Relaxed point defects in BaGaSbO (P63mc)

Each is one defect in a periodic cell, named by the atoms that it adds and removes. Nearby atoms may have rearranged, and its site needn't be the most stable one. Unless it was free, the lattice is the bulk crystal's, which may come from another functional.

One interstitial Sb atom (Ba14Ga14O14Sb15, charge -1), relaxed in r2SCAN+rVV10:
57
Lattice="2.1601 11.2242 0 -8.6404 7.4828 0 -2.1601 3.7414 12.7073" pbc="T T T"
Ba -6.416 6.327 0.017
Ba 0.085 10.017 0.034
Ba -4.219 10.055 0.007
Ba 0.027 2.609 0.346
O -6.287 11.441 0.649
O -2.325 3.903 0.655
O -0.06 7.505 0.733
O -2.027 11.282 0.733
O -4.361 15.055 0.689
O -4.306 7.599 0.791
O -6.402 18.719 0.795
Ga -2.596 4 2.494
Ga -6.056 11.587 2.488
Ga -0.104 7.465 2.601
Ga -1.933 11.298 2.602
Ga -4.402 15.069 2.555
Ga -4.314 7.649 2.661
Ga -6.39 18.623 2.658
Sb -1.362 2.07 3.595
Sb -2.25 6.295 3.624
Sb -4.051 10.132 3.63
Sb -2.417 13.734 3.613
Sb -6.535 13.884 3.586
Sb -6.372 6.229 3.657
Sb -7.251 9.76 3.706
Sb 0.038 9.881 3.651
Ba -8.657 12.251 6.151
Ba -4.293 4.911 6.366
Ba -2.152 8.645 6.386
Ba -4.429 12.419 6.391
Ba -6.483 16.175 6.37
Ba -6.437 8.596 6.615
Ba -0.136 12.333 6.58
O -8.623 14.817 7.08
O -4.31 14.943 7.147
O -2.159 3.671 7.167
O -4.251 7.378 7.223
O -2.313 11.114 7.223
O -6.536 11.168 7.231
O -6.524 18.646 7.215
Ga -8.64 14.866 8.938
Ga -2.158 3.728 9.022
Ga -4.306 14.97 9.01
Ga -4.29 7.415 9.088
Ga -2.257 11.138 9.087
Ga -6.548 11.214 9.083
Ga -6.526 18.657 9.079
Sb -2.109 8.645 10.044
Sb -4.344 12.499 10.023
Sb -0.035 12.477 10.03
Sb -6.499 16.154 9.988
Sb -6.482 8.7 10.055
Sb -8.68 12.483 10.058
Sb -2.126 16.179 10.064
Ba -4.363 10.086 12.643
Ba -8.669 17.597 12.626
Ba -4.382 17.476 12.67

One interstitial Sb atom (Ba14Ga14O14Sb15, charge -3), loosely relaxed in r2SCAN+rVV10:
57
Lattice="2.1601 11.2242 0 -8.6404 7.4828 0 -2.1601 3.7414 12.7073" pbc="T T T"
Ba -6.414 6.213 0.026
Ba -2.106 13.628 0.025
Ba -2.182 6.208 0.068
Ba -4.468 10.04 0.105
Ba -6.514 13.823 0.115
O 2.012 11.032 0.326
Ba -0.056 2.313 0.41
O -4.2 14.852 0.674
O -2.241 3.75 0.817
O -0.099 7.419 0.822
O -4.27 7.567 0.776
O -2.289 11.178 0.788
O -6.592 11.318 0.874
Ga -6.512 17.352 2.021
Ga -4.267 14.899 2.543
Ga -2.369 3.876 2.683
Ga -0.016 7.481 2.704
Ga -4.205 7.579 2.65
Ga -2.268 11.158 2.674
Ga -6.614 11.364 2.748
Sb -7.654 7.984 3.572
Sb -0.153 9.969 3.61
Sb -2.188 13.617 3.649
Sb -2.143 6.307 3.697
Sb -4.499 10.023 3.661
Sb -6.441 13.854 3.66
Sb -5.761 5.816 3.773
Sb -8.87 10.609 3.892
Ba -6.349 16.417 6.187
Ba -2.152 8.807 6.314
Ba 0.141 12.481 6.265
Ba -4.322 12.552 6.351
Ba -4.166 4.944 6.55
Ba -6.411 8.806 6.484
Ba -8.592 12.659 6.515
O -2.142 11.301 7.102
O -4.24 7.496 7.214
O -6.468 11.319 7.216
O -4.304 15.029 7.176
O -8.558 15.199 7.153
O -2.015 3.707 7.264
O -6.412 18.761 7.262
Ga -2.152 11.262 8.961
Ga -4.315 15.017 9.035
Ga -8.61 15.114 9.01
Ga -2.09 3.713 9.122
Ga -4.266 7.501 9.071
Ga -6.509 11.283 9.077
Ga -6.465 18.731 9.104
Sb -2.124 8.8 10.05
Sb -4.309 12.503 9.987
Sb -6.433 8.769 10.057
Sb 0.004 12.453 10.054
Sb -8.639 12.6 10.07
Sb -6.442 16.25 10.069
Sb -2.1 16.238 10.072
Ba -2.335 13.627 12.646

One interstitial Sb atom (Ba14Ga14O14Sb15, charge +2, atomic moments summing to 0.6 μB), loosely relaxed in r2SCAN+rVV10:
57
Lattice="2.1601 11.2242 0 -8.6404 7.4828 0 -2.1601 3.7414 12.7073" pbc="T T T"
O -2.143 3.691 0.681
O 0.005 7.472 0.7
O -2.203 11.245 0.677
O -4.292 14.969 0.687
O -4.181 7.396 0.843
O -6.621 18.568 0.828
O -6.496 11.355 0.869
Ga -2.2 3.687 2.512
Ga 0.009 7.483 2.534
Sb -6.514 8.703 2.48
Ga -2.166 11.313 2.508
Ga -4.248 14.94 2.518
Ga -3.966 7.312 2.674
Ga -6.463 11.566 2.693
Ga -6.783 18.456 2.669
Sb -2.159 13.73 3.599
Sb -6.441 6.134 3.701
Sb -1.932 6.076 3.664
Sb -0.264 9.88 3.667
Sb -8.742 9.952 3.691
Sb -4.208 9.979 3.668
Sb -6.455 13.945 3.675
Ba -4.295 4.955 6.422
Ba -6.491 8.708 6.424
Ba -0.042 12.43 6.433
Ba -4.321 12.475 6.404
Ba -2.186 8.67 6.48
Ba -8.607 12.448 6.457
Ba -6.505 16.224 6.455
O -2.135 3.71 7.145
O -6.453 11.201 7.141
O -4.32 14.968 7.142
O -4.351 7.439 7.155
O -2.194 11.184 7.162
O -8.638 14.935 7.16
O -6.501 18.709 7.151
Ga -2.163 3.711 9.008
Ga -4.356 7.449 9.02
Ga -6.478 11.193 9.005
Ga -2.188 11.187 9.026
Ga -8.646 14.937 9.022
Ga -4.326 14.95 9.006
Ga -6.503 18.691 9.016
Sb -6.491 8.728 9.982
Sb -2.155 8.686 9.993
Sb -8.627 12.447 9.979
Sb -4.338 12.463 9.966
Sb -0.002 12.466 9.979
Sb -6.476 16.191 9.983
Sb -2.139 16.193 9.973
Ba -4.262 9.921 12.593
Ba -2.242 13.683 12.589
Ba -8.627 17.511 12.6
Ba -4.313 17.46 12.566
Ba -2.15 6.189 12.666
Ba -8.629 9.972 12.665
Ba -6.501 13.703 12.682

One interstitial Sb atom (Ba14Ga14O14Sb15, charge -2, atomic moments summing to 0.5 μB), loosely relaxed in r2SCAN+rVV10:
57
Lattice="2.1601 11.2242 0 -8.6404 7.4828 0 -2.1601 3.7414 12.7073" pbc="T T T"
Ba -2.155 6.186 0.048
Ba -2.122 13.668 0.013
Ba -4.427 10.038 0.051
Ba -6.487 13.842 0.09
Ba -0.025 2.34 0.322
O 2.041 11.056 0.369
O -4.196 14.929 0.69
O -2.203 3.714 0.813
O -0.087 7.437 0.783
O -4.237 7.567 0.759
O -2.296 11.223 0.783
O -6.543 11.316 0.832
Ga -6.541 17.325 1.963
Ga -4.127 7.591 2.623
Ga -4.304 15.009 2.552
Ga -2.323 3.789 2.674
Ga -0.01 7.477 2.656
Ga -2.302 11.207 2.659
Ga -6.528 11.385 2.695
Sb -0.247 9.929 3.603
Sb -2.093 6.245 3.685
Sb -4.484 10.017 3.681
Sb -2.216 13.664 3.659
Sb -6.441 13.863 3.655
Sb -5.775 5.965 3.791
Sb -7.953 7.807 3.777
Sb -8.749 10.577 3.858
Ba -2.165 8.789 6.346
Ba 0.122 12.47 6.288
Ba -6.389 16.388 6.28
Ba -4.318 12.546 6.367
Ba -6.41 8.799 6.524
Ba -8.592 12.638 6.524
Ba -4.184 4.939 6.553
O -2.137 11.289 7.11
O -2.021 3.704 7.238
O -4.253 7.483 7.222
O -6.465 11.314 7.217
O -4.307 15.025 7.187
O -8.577 15.166 7.162
O -6.426 18.766 7.306
Ga -2.149 11.256 8.97
Ga -4.314 15.009 9.048
Ga -8.616 15.095 9.02
Ga -2.097 3.714 9.097
Ga -4.264 7.492 9.078
Ga -6.504 11.283 9.078
Ga -6.471 18.739 9.143
Sb -4.309 12.494 9.992
Sb -6.421 8.773 10.06
Sb -2.119 8.792 10.051
Sb -0.008 12.472 10.063
Sb -8.642 12.586 10.059
Sb -6.448 16.243 10.065
Sb -2.098 16.234 10.068
Ba -2.352 13.663 12.623
Ba -8.547 9.981 12.689

One interstitial Ba atom (Ba15Ga14O14Sb14, charge +2), relaxed in r2SCAN+rVV10:
57
Lattice="2.1601 11.2242 0 -8.6404 7.4828 0 -2.1601 3.7414 12.7073" pbc="T T T"
Ba 0.01 2.509 0.022
Ba -6.441 6.233 0.03
Ba -4.311 9.98 0.028
Ba 0.009 9.98 0.026
Ba -6.486 13.705 0.005
O -2.172 3.753 0.734
O -0.018 7.481 0.741
O -4.325 14.944 0.748
O -4.299 7.503 0.807
O -6.459 11.213 0.811
O -2.166 11.21 0.812
O -6.448 18.709 0.754
Ga -2.161 3.753 2.584
Ga -0.018 7.509 2.594
Ga -4.325 14.937 2.599
Ga -6.424 18.715 2.606
Ga -4.294 7.492 2.664
Ga -6.465 11.227 2.666
Ga -2.142 11.232 2.667
Sb -6.47 6.179 3.597
Sb -2.148 6.197 3.59
Sb -8.683 9.978 3.586
Sb 0.044 9.993 3.595
Sb -6.534 13.736 3.588
Sb -2.148 13.742 3.592
Sb -4.319 9.974 3.718
Ba -6.842 8.526 6.129
Ba -1.817 8.54 6.136
Ba -4.344 12.854 6.135
Ba -4.26 5.044 6.313
Ba -8.63 12.377 6.312
Ba -0.105 12.492 6.309
Ba -6.485 16.199 6.322
O -2.164 3.733 7.099
O -8.525 14.84 7.116
O -4.282 15.118 7.119
O -6.659 18.648 7.107
O -4.29 7.464 7.185
O -6.507 11.194 7.175
O -2.178 11.24 7.18
Ba -4.328 9.961 7.547
Ga -2.165 3.723 8.95
Ga -8.601 14.924 8.983
Ga -4.336 15.005 8.984
Ga -6.553 18.648 8.974
Ga -4.314 7.285 9.083
Ga -6.661 11.279 9.078
Ga -2.021 11.318 9.084
Sb -6.524 8.679 9.943
Sb -2.1 8.716 9.953
Sb -8.727 12.497 10.034
Sb -4.334 12.518 9.96
Sb 0.087 12.527 10.028
Sb -2.131 16.106 10.03
Sb -6.481 16.203 9.987
Ba -4.329 9.988 12.663
Ba -4.323 17.437 12.705

One interstitial Ba atom (Ba15Ga14O14Sb14, charge +1, atomic moments summing to 0.4 μB), relaxed in r2SCAN+rVV10:
57
Lattice="2.1601 11.2242 0 -8.6404 7.4828 0 -2.1601 3.7414 12.7073" pbc="T T T"
Ba 0.009 2.509 0.013
Ba -6.441 6.235 0.021
Ba -4.31 9.975 0.01
Ba 0.006 9.972 0.014
O -2.171 3.751 0.733
O -0.018 7.47 0.734
O -4.292 7.499 0.802
O -6.456 11.21 0.804
O -2.168 11.21 0.804
O -4.323 14.946 0.756
O -6.454 18.706 0.751
Ga -2.156 3.747 2.586
Ga -0.016 7.496 2.589
Ga -4.325 14.936 2.61
Ga -6.43 18.706 2.605
Ga -4.289 7.487 2.66
Ga -6.458 11.218 2.661
Ga -2.146 11.225 2.662
Sb -6.467 6.19 3.595
Sb -2.146 6.203 3.589
Sb -8.674 9.976 3.585
Sb 0.036 9.985 3.592
Sb -6.534 13.729 3.59
Sb -2.148 13.738 3.592
Sb -4.318 9.969 3.713
Ba -6.812 8.542 6.147
Ba -1.85 8.553 6.157
Ba -4.343 12.819 6.152
Ba -4.267 5.041 6.331
Ba -8.635 12.384 6.319
Ba -0.096 12.486 6.319
Ba -6.483 16.195 6.316
O -2.167 3.727 7.096
O -8.531 14.848 7.098
O -4.284 15.102 7.102
O -6.642 18.64 7.088
O -4.295 7.46 7.194
O -6.503 11.211 7.174
O -2.19 11.25 7.176
Ba -4.335 9.952 7.655
Ga -2.172 3.733 8.953
Ga -8.583 14.946 8.972
Ga -4.332 15.016 8.975
Ga -6.553 18.65 8.962
Ga -4.316 7.299 9.118
Ga -6.685 11.308 9.087
Ga -2.017 11.359 9.09
Sb -6.568 8.67 9.953
Sb -2.057 8.721 9.958
Sb -8.752 12.514 10.021
Sb -4.343 12.525 9.965
Sb 0.103 12.522 10.019
Sb -2.141 16.091 10.026
Sb -6.459 16.196 9.978
Ba -4.327 9.977 12.638
Ba -8.638 17.444 12.693
Ba -4.323 17.441 12.688

One interstitial Ga atom (Ba14Ga15O14Sb14, charge +3), relaxed in r2SCAN+rVV10:
57
Lattice="2.1601 11.2242 0 -8.6404 7.4828 0 -2.1601 3.7414 12.7073" pbc="T T T"
Ba -2.138 6.237 0.03
Ba -4.294 9.981 0.03
Ba -6.461 13.729 0.036
Ba -2.141 13.734 0.036
O -6.456 18.697 0.461
O -4.32 7.476 0.84
O 0.009 7.509 0.838
O -2.103 11.231 0.84
O -2.128 3.736 0.853
O -6.46 11.21 0.857
O -4.319 14.992 0.864
Ga -6.452 18.714 2.256
Ga -2.224 3.78 2.69
Ga 0.033 7.421 2.676
Ga -4.22 7.553 2.676
Ga -6.344 11.218 2.693
Ga -2.144 11.332 2.678
Ga -4.372 14.906 2.702
Sb -6.554 6.293 3.582
Sb -8.631 9.879 3.585
Sb 0.092 10.022 3.575
Sb -2.152 6.234 3.704
Sb -4.227 9.989 3.7
Sb -6.507 13.659 3.71
Sb -2.199 13.767 3.704
Ga -6.463 18.713 4.878
Ba -4.337 5.05 6.443
Ba -2.084 8.73 6.433
Ba -8.69 12.432 6.444
Ba -4.324 12.473 6.441
Ba -6.209 8.883 6.462
Ba -0.249 12.617 6.478
Ba -6.468 15.926 6.485
O -6.459 18.71 6.776
O -2.222 3.806 7.21
O -4.207 7.514 7.193
O -2.221 11.2 7.194
O -6.488 11.292 7.174
O -8.654 14.89 7.204
O -4.255 14.928 7.201
Ga -6.468 18.698 8.825
Ga -6.506 11.241 9.04
Ga -2.18 3.77 9.08
Ga -4.261 7.486 9.06
Ga -2.187 11.216 9.061
Ga -8.654 14.937 9.072
Ga -4.298 14.952 9.07
Sb -6.486 8.702 9.924
Sb 0.068 12.435 9.928
Sb -6.464 16.274 9.95
Sb -2.121 8.762 10.046
Sb -8.623 12.479 10.04
Sb -4.332 12.462 10.029
Sb -2.161 16.244 10.049
Ba -2.135 6.304 12.622
Ba -8.56 9.942 12.599
Ba -2.188 13.696 12.577

One interstitial Ga atom (Ba14Ga15O14Sb14, charge +1), relaxed in r2SCAN+rVV10:
57
Lattice="2.1601 11.2242 0 -8.6404 7.4828 0 -2.1601 3.7414 12.7073" pbc="T T T"
O -2.138 3.706 0.737
O 0.003 7.486 0.742
O -2.194 11.243 0.732
O -4.289 15.001 0.733
O -4.193 7.425 0.793
O -6.486 11.364 0.796
O -6.602 18.631 0.792
Ga -6.486 8.722 2.065
Ga -2.148 3.712 2.584
Ga -4.115 7.407 2.646
Ga 0.012 7.496 2.589
Ga -2.178 11.275 2.58
Ga -6.459 11.43 2.648
Ga -4.266 14.999 2.581
Ga -6.654 18.602 2.65
Sb -6.478 6.245 3.634
Sb -8.644 9.955 3.637
Sb -4.307 9.977 3.628
Sb -2.162 13.733 3.611
Sb -2.056 6.161 3.657
Sb -0.129 9.936 3.654
Sb -6.461 13.844 3.652
Ba -4.324 4.986 6.361
Ba -6.49 8.726 6.393
Ba -2.178 8.708 6.405
Ba -8.627 12.47 6.384
Ba -4.325 12.476 6.362
Ba -0.023 12.467 6.373
Ba -6.501 16.234 6.383
O -2.158 3.744 7.102
O -4.335 7.469 7.131
O -6.472 11.221 7.115
O -2.175 11.214 7.127
O -8.64 14.96 7.13
O -4.332 14.972 7.102
O -6.497 18.72 7.131
Ga -2.173 3.741 8.966
Ga -4.336 7.469 8.996
Ga -6.487 11.214 8.979
Ga -2.178 11.213 8.99
Ga -8.646 14.958 8.994
Ga -4.338 14.959 8.965
Ga -6.503 18.707 8.995
Sb -6.478 8.735 9.966
Sb -2.148 8.725 9.968
Sb -8.635 12.469 9.964
Sb -4.327 12.474 9.959
Sb -0.006 12.493 9.962
Sb -6.472 16.217 9.967
Sb -2.157 16.206 9.959
Ba -2.149 6.224 12.642
Ba -4.263 9.934 12.643
Ba -8.632 9.993 12.644
Ba -2.226 13.703 12.636
Ba -8.619 17.533 12.642
Ba -4.312 17.469 12.646
Ba -6.49 13.724 12.652

One interstitial Ga atom (Ba14Ga15O14Sb14, charge +2, atomic moments summing to 0.6 μB), loosely relaxed in r2SCAN+rVV10:
57
Lattice="2.1601 11.2242 0 -8.6404 7.4828 0 -2.1601 3.7414 12.7073" pbc="T T T"
Ba -2.138 6.238 0.018
Ba -4.298 9.983 0.014
Ba -6.461 13.729 0.019
Ba -2.14 13.726 0.02
O -6.459 18.701 0.499
O -2.141 3.741 0.813
O -4.304 7.487 0.806
O 0.014 7.494 0.805
O -6.452 11.224 0.817
O -2.13 11.235 0.809
O -4.311 14.976 0.817
Ga -6.454 18.71 2.308
Ga -2.193 3.773 2.658
Ga 0.032 7.449 2.652
Ga -4.244 7.531 2.652
Ga -6.376 11.231 2.663
Ga -2.15 11.301 2.656
Ga -4.342 14.923 2.663
Sb -6.502 6.26 3.591
Sb -8.627 9.936 3.588
Sb 0.042 9.997 3.588
Sb -2.146 6.233 3.681
Sb -4.259 9.98 3.685
Sb -6.495 13.688 3.682
Sb -2.178 13.752 3.681
Ga -6.459 18.716 4.944
Ba -4.335 5.045 6.415
Ba -2.09 8.728 6.404
Ba -8.683 12.434 6.412
Ba -4.322 12.475 6.406
Ba -6.241 8.869 6.48
Ba -0.22 12.598 6.488
Ba -6.465 15.962 6.494
O -6.461 18.713 6.966
O -2.213 3.8 7.206
O -4.22 7.506 7.19
O -2.219 11.199 7.19
O -6.481 11.295 7.182
O -8.652 14.896 7.197
O -4.255 14.928 7.199
Ga -6.472 18.701 8.912
Ga -6.5 11.248 9.048
Ga -2.181 3.766 9.075
Ga -4.269 7.482 9.057
Ga -2.19 11.213 9.056
Ga -8.651 14.937 9.065
Ga -4.295 14.951 9.067
Sb -6.47 8.719 9.96
Sb -2.123 8.754 10.044
Sb -8.627 12.472 10.05
Sb -4.326 12.467 10.039
Sb 0.042 12.452 9.964
Sb -6.462 16.249 9.982
Sb -2.16 16.24 10.05
Ba -2.135 6.298 12.64
Ba -8.565 9.951 12.624
Ba -2.188 13.699 12.616

O in place of one Sb atom (Ba14Ga14O15Sb13, charge +1), relaxed in r2SCAN+rVV10:
56
Lattice="2.1601 11.2242 0 -8.6404 7.4828 0 -2.1601 3.7414 12.7073" pbc="T T T"
Ba -2.094 6.213 0.044
Ba -6.505 6.259 0.056
Ba -4.348 9.935 0.058
Ba -0.015 10.043 0.058
Ba -6.471 13.688 0.055
Ba -2.137 13.746 0.068
O -2.024 3.674 0.802
O -4.276 7.404 0.819
O 0.043 7.546 0.816
O -8.65 7.627 0.806
O -6.587 11.142 0.803
O -2.236 11.241 0.838
O -4.328 14.979 0.854
Ga -1.768 3.555 2.619
Ga -8.652 7.911 2.622
Ga -6.803 10.998 2.625
Ga -4.253 7.365 2.675
Ga 0.085 7.576 2.668
Ga -2.257 11.271 2.696
Ga -4.338 15.002 2.705
O -8.639 9.974 2.787
Sb -2.013 6.113 3.659
Sb -6.587 6.368 3.663
Sb -4.474 9.87 3.657
Sb 0.009 10.145 3.664
Sb -6.543 13.577 3.666
Sb -2.036 13.776 3.66
Ba -4.337 4.988 6.392
Ba -6.465 8.695 6.45
Ba -2.173 8.732 6.38
Ba -8.637 12.498 6.445
Ba -4.329 12.461 6.369
Ba -0.035 12.468 6.437
Ba -6.51 16.216 6.389
O -6.483 11.196 7.136
O -4.351 14.955 7.124
O -2.154 3.741 7.151
O -4.317 7.478 7.169
O -2.165 11.233 7.15
O -8.66 14.968 7.166
O -6.5 18.721 7.159
Ga -2.172 3.734 9.022
Ga -4.328 7.465 9.039
Ga -6.466 11.195 9.005
Ga -2.184 11.244 9.017
Ga -4.367 14.944 8.99
Ga -8.653 14.972 9.035
Ga -6.504 18.704 9.03
Sb -6.48 8.728 10.025
Sb -2.159 8.776 9.987
Sb -8.596 12.453 9.988
Sb -4.327 12.48 10.012
Sb -0.003 12.477 10.027
Sb -6.47 16.221 10.019
Sb -2.202 16.185 9.982
Ba -2.151 6.236 12.461

O in place of one Ba atom (Ba13Ga14O15Sb14, charge -2), relaxed in r2SCAN+rVV10:
56
Lattice="2.1601 11.2242 0 -8.6404 7.4828 0 -2.1601 3.7414 12.7073" pbc="T T T"
Ba -6.591 6.565 0.079
Ba -4.699 9.972 0.076
Ba -6.513 14.065 0.075
O -2.553 3.858 0.531
O -2.332 11.175 0.821
O -4.282 15.179 0.84
O -4.246 7.49 0.881
O -0.16 7.526 0.867
O -7.129 9.076 1.019
O -5.832 11.922 1.068
O -6.687 17.716 1.086
Ga -2.003 3.589 2.228
Sb -8.231 9.73 2.502
Ga -4.247 7.453 2.713
Ga -0.118 7.506 2.713
Ga -2.253 11.255 2.659
Ga -4.217 15.069 2.674
Ga -6.214 11.527 2.796
Ga -6.564 18.274 2.804
Sb -2.123 6.006 3.614
Sb -2.042 13.737 3.582
Sb -6.401 6.224 3.789
Sb -4.272 9.931 3.771
Sb -0.211 9.942 3.806
Sb -6.474 13.955 3.769
Ba -6.488 8.729 6.339
Ba -8.648 12.541 6.323
Ba -4.337 12.51 6.317
Ba -0.091 12.478 6.349
Ba -4.338 5.002 6.397
Ba -2.225 8.725 6.45
Ba -6.515 16.277 6.409
O -6.505 11.233 6.991
O -2.144 3.75 7.057
O -2.198 11.253 7.127
O -8.676 14.977 7.112
O -4.348 14.991 7.099
O -6.537 18.803 7.066
O -4.392 7.49 7.169
Ga -2.194 3.787 8.934
Ga -6.553 11.249 8.87
Ga -6.549 18.761 8.945
Ga -4.387 7.503 9.049
Ga -2.228 11.221 9.002
Ga -8.698 14.979 8.986
Ga -4.336 15.014 8.969
Sb -6.564 8.8 9.95
Sb -8.66 12.49 9.908
Sb -4.412 12.505 9.917
Sb -0.043 12.548 9.939
Sb -6.531 16.26 9.942
Sb -2.167 8.751 10.046
Sb -2.158 16.237 10.017
Ba -4.378 9.981 12.633
Ba -2.377 13.731 12.694
Ba -4.522 17.419 12.673

O in place of one Ba atom (Ba13Ga14O15Sb14, charge -4), loosely relaxed in r2SCAN+rVV10:
56
Lattice="2.1601 11.2242 0 -8.6404 7.4828 0 -2.1601 3.7414 12.7073" pbc="T T T"
O -0.016 7.49 0.845
O -4.334 14.958 0.811
O -2.531 3.931 0.871
O -4.28 7.47 0.856
O -2.169 11.189 0.858
O -6.122 11.417 0.878
O -6.468 18.288 0.869
Ga -2.195 3.743 2.645
Ga -6.458 18.674 2.644
Ga -4.286 7.478 2.713
Ga 0.001 7.491 2.7
Ga -6.436 11.241 2.658
Ga -2.16 11.214 2.714
Ga -4.324 14.968 2.666
Sb -8.649 9.97 3.53
Sb -6.457 6.214 3.697
Sb -2.15 6.222 3.716
Sb -4.322 9.953 3.713
Sb -0.014 9.961 3.703
Sb -6.496 13.731 3.689
Sb -2.197 13.703 3.688
Ba -6.508 8.754 6.424
Ba -0.005 12.446 6.39
Ba -4.346 12.482 6.443
Ba -6.463 16.194 6.441
Ba -4.311 4.991 6.477
Ba -2.18 8.737 6.47
Ba -8.663 12.479 6.464
O -2.157 3.685 7.138
O -6.505 11.229 7.081
O -2.162 11.246 7.109
O -4.309 14.97 7.082
O -4.362 7.49 7.164
O -8.638 14.98 7.162
O -6.488 18.695 7.152
Ga -2.158 3.69 9.024
Ga -2.216 11.156 9.01
Ga -6.707 11.397 9.004
Ga -4.042 15.1 9.003
Ga -6.477 18.664 9.041
Ga -4.364 7.486 9.053
Ga -8.665 14.999 9.051
Sb -4.319 12.508 9.942
Sb -2.183 8.715 10.036
Sb -6.501 8.776 9.956
Sb 0.001 12.43 9.954
Sb -6.429 16.167 9.964
Sb -3.869 5.23 10.344
Sb -8.982 12.688 10.265
O -2.133 6.082 11.07
Ba -8.606 9.985 12.692
Ba -4.289 9.955 12.672
Ba -6.489 13.689 12.68
Ba -2.169 13.735 12.677
Ba -8.665 17.444 12.688
Ba -4.329 17.422 12.686

O in place of one Ba atom (Ba13Ga14O15Sb14, charge -1, atomic moments summing to 0.6 μB), loosely relaxed in r2SCAN+rVV10:
56
Lattice="2.1601 11.2242 0 -8.6404 7.4828 0 -2.1601 3.7414 12.7073" pbc="T T T"
Ba -6.575 6.545 0.013
Ba -4.683 9.983 0.033
Ba -6.506 14.074 0.051
O -2.51 3.819 0.584
O -4.245 7.496 0.838
O -0.171 7.527 0.837
O -2.332 11.186 0.819
O -4.263 15.18 0.831
O -7.166 9.07 0.955
O -6.663 17.595 1.047
O -5.815 11.926 1.06
Ga -2.083 3.597 2.312
Sb -8.184 9.7 2.479
Ga -2.278 11.245 2.647
Ga -4.253 7.46 2.659
Ga -0.116 7.501 2.671
Ga -4.251 15.077 2.656
Ga -6.579 18.17 2.747
Ga -6.186 11.533 2.782
Sb -2.127 6.05 3.622
Sb -2.076 13.738 3.623
Sb -6.386 6.258 3.783
Sb -4.265 9.923 3.774
Sb -0.216 9.955 3.802
Sb -6.489 13.969 3.761
Ba -4.344 12.519 6.349
Ba -8.651 12.551 6.342
Ba -4.34 5.011 6.431
Ba -6.476 8.733 6.386
Ba -0.094 12.486 6.382
Ba -6.509 16.283 6.432
Ba -2.22 8.736 6.483
O -6.512 11.239 7.003
O -2.147 3.762 7.062
O -2.206 11.258 7.136
O -8.669 14.991 7.117
O -4.349 15 7.117
O -6.532 18.808 7.072
O -4.379 7.495 7.189
Ga -2.193 3.795 8.939
Ga -6.56 11.258 8.882
Ga -2.233 11.225 9.011
Ga -8.693 14.989 8.991
Ga -4.336 15.021 8.989
Ga -6.549 18.768 8.952
Ga -4.377 7.509 9.068
Sb -8.668 12.503 9.913
Sb -4.419 12.507 9.933
Sb -0.048 12.551 9.941
Sb -6.561 8.801 9.959
Sb -2.154 16.243 10.031
Sb -6.534 16.27 9.957
Sb -2.159 8.751 10.058
Ba -4.371 9.948 12.617
Ba -2.383 13.734 12.659
Ba -4.506 17.42 12.655

O in place of one Ba atom (Ba13Ga14O15Sb14, charge -3, atomic moments summing to 0.4 μB), relaxed in r2SCAN+rVV10:
56
Lattice="2.1601 11.2242 0 -8.6404 7.4828 0 -2.1601 3.7414 12.7073" pbc="T T T"
Ba -0.209 9.977 0.009
Ba -2.346 13.676 0.047
Ba -6.521 6.549 0.054
Ba -4.643 9.962 0.058
Ba -6.509 14.104 0.1
O -2.588 3.835 0.75
O -4.174 7.473 0.871
O -0.184 7.522 0.893
O -2.288 11.187 0.868
O -4.28 15.17 0.867
O -6.873 8.965 1.024
O -5.769 11.95 1.015
O -6.637 17.625 1.026
Sb -8.207 9.707 2.353
Ga -2.008 3.561 2.464
Ga -4.269 7.497 2.704
Ga -0.156 7.521 2.746
Ga -2.248 11.26 2.713
Ga -6.257 11.508 2.715
Ga -4.271 15.063 2.708
Ga -6.531 18.327 2.708
Sb -2.196 6.103 3.688
Sb -2.16 13.737 3.668
Sb -6.414 6.239 3.781
Sb -4.308 9.967 3.759
Sb -0.153 9.983 3.788
Sb -6.533 13.927 3.751
Ba -6.515 8.747 6.289
Ba -8.676 12.51 6.266
Ba -4.359 12.511 6.309
Ba -0.075 12.515 6.288
Ba -4.369 5.008 6.385
Ba -2.226 8.727 6.392
Ba -6.525 16.275 6.38
O -6.527 11.233 6.999
O -2.179 3.77 7.06
O -4.404 7.51 7.147
O -2.191 11.264 7.084
O -8.68 14.971 7.081
O -4.374 14.991 7.115
O -6.541 18.8 7.064
Ga -2.208 3.794 8.933
Ga -6.572 11.251 8.873
Ga -6.552 18.762 8.938
Ga -4.387 7.516 9.019
Ga -2.218 11.226 8.953
Ga -8.697 14.979 8.951
Ga -4.356 15.006 8.985
Sb -8.672 12.506 9.902
Sb -4.403 12.482 9.927
Sb -0.049 12.545 9.928
Sb -6.542 16.269 9.948
Sb -6.556 8.795 9.951
Sb -2.164 8.758 10.008
Sb -2.175 16.253 10.021
Ba -4.348 9.888 12.705
